Relaxed structures from a DFT study of the reaction OH* → O* + H* (decomposition of an adsorbed fragment; the group's H moves to a surface Si atom that is two bonds from its site, and its O atom bonds to a surface Si atom that is bonded to its site) at the two atoms of one dimer (Si-OH and Si-H) on otherwise clean Si(001)-2×1

They can include metastable forms and reference structures, such as a clean host or a free molecule. Learned potentials proposed many of the starting structures, and made any amorphous part.

A slab (H34OSi112), relaxed in r2SCAN+rVV10 with the first 64 atoms held:
147
Lattice="15.3748 0 0 0 15.3748 0 0 0 22.5" pbc="T T F"
H 1.922 0.789 6
H 5.766 0.789 6
H 9.609 0.789 6
H 13.453 0.789 6
H 1.922 3.055 6
H 5.766 3.055 6
H 9.609 3.055 6
H 13.453 3.055 6
H 1.922 4.633 6
H 5.766 4.633 6
H 9.609 4.633 6
H 13.453 4.633 6
H 1.922 6.899 6
H 5.766 6.899 6
H 9.609 6.899 6
H 13.453 6.899 6
H 1.922 8.476 6
H 5.766 8.476 6
H 9.609 8.476 6
H 13.453 8.476 6
H 1.922 10.742 6
H 5.766 10.742 6
H 9.609 10.742 6
H 13.453 10.742 6
H 1.922 12.32 6
H 5.766 12.32 6
H 9.609 12.32 6
H 13.453 12.32 6
H 1.922 14.586 6
H 5.766 14.586 6
H 9.609 14.586 6
H 13.453 14.586 6
Si 1.922 1.922 6.968
Si 5.766 1.922 6.968
Si 9.609 1.922 6.968
Si 13.453 1.922 6.968
Si 1.922 5.766 6.968
Si 5.766 5.766 6.968
Si 9.609 5.766 6.968
Si 13.453 5.766 6.968
Si 1.922 9.609 6.968
Si 5.766 9.609 6.968
Si 9.609 9.609 6.968
Si 13.453 9.609 6.968
Si 1.922 13.453 6.968
Si 5.766 13.453 6.968
Si 9.609 13.453 6.968
Si 13.453 13.453 6.968
Si 0 1.922 8.327
Si 3.844 1.922 8.327
Si 7.687 1.922 8.327
Si 11.531 1.922 8.327
Si 0 5.766 8.327
Si 3.844 5.766 8.327
Si 7.687 5.766 8.327
Si 11.531 5.766 8.327
Si 0 9.609 8.327
Si 3.844 9.609 8.327
Si 7.687 9.609 8.327
Si 11.531 9.609 8.327
Si 0 13.453 8.327
Si 3.844 13.453 8.327
Si 7.687 13.453 8.327
Si 11.531 13.453 8.327
Si 7.675 -0.001 9.687
Si 11.591 0.001 9.685
Si 15.356 0 9.686
Si 3.859 3.841 9.68
Si 7.643 3.848 9.692
Si 11.545 3.846 9.688
Si 15.317 3.841 9.675
Si 3.901 7.689 9.676
Si 7.663 7.686 9.683
Si 11.577 7.684 9.689
Si 15.355 7.688 9.681
Si 3.863 11.534 9.683
Si 7.638 11.528 9.692
Si 11.542 11.53 9.689
Si 15.318 11.535 9.674
Si 3.905 15.373 9.679
Si 1.952 0 10.938
Si 1.892 3.84 10.937
Si 1.948 7.688 10.936
Si 1.894 11.533 10.937
Si 9.639 0.001 10.953
Si 9.592 3.866 10.978
Si 9.618 7.671 10.956
Si 9.588 11.507 10.977
Si 13.48 0.004 11.144
Si 5.738 3.837 11.125
Si 13.436 3.831 11.126
Si 5.781 7.693 11.131
Si 13.476 7.687 11.131
Si 5.739 11.537 11.136
Si 13.435 11.548 11.122
Si 5.791 15.366 11.133
Si 1.92 1.92 12.267
Si 9.646 1.929 12.272
Si 1.919 5.765 12.259
Si 9.609 5.786 12.326
Si 1.923 9.611 12.262
Si 9.582 9.569 12.299
Si 9.614 13.449 12.284
Si 1.92 13.454 12.266
Si 5.747 1.914 12.529
Si 5.734 5.758 12.517
Si 13.473 5.755 12.519
Si 5.757 9.62 12.536
Si 13.48 9.628 12.511
Si 13.446 1.921 12.555
Si 5.767 13.454 12.556
Si 13.455 13.456 12.551
Si 3.733 1.811 13.803
Si 11.417 1.864 13.805
Si 0.103 2.029 13.8
Si 7.781 1.953 13.761
Si 0.109 5.654 13.792
Si 7.736 5.75 13.777
Si 11.464 5.759 13.777
Si 3.728 5.875 13.793
Si 3.736 9.505 13.794
Si 11.462 9.595 13.752
Si 0.11 9.724 13.796
Si 7.77 9.69 13.798
Si 0.107 13.348 13.803
Si 7.795 13.352 13.818
Si 3.734 13.561 13.802
Si 11.436 13.582 13.822
Si 0.989 0.003 14.538
Si 2.852 3.843 14.532
Si 0.987 7.688 14.525
Si 2.848 11.531 14.533
Si 10.517 11.578 14.541
Si 8.731 15.354 14.546
Si 8.458 3.849 14.944
Si 10.856 3.826 14.984
Si 8.029 7.712 15.038
Si 11.135 7.684 15.101
Si 8.306 11.519 15.232
Si 10.947 0.031 15.259
Si 0.629 3.843 15.257
Si 3.212 7.69 15.254
Si 0.624 11.533 15.265
Si 3.214 15.373 15.264
O 9.575 7.681 15.642
H 12.026 7.712 16.291
H 11.356 3.84 16.389
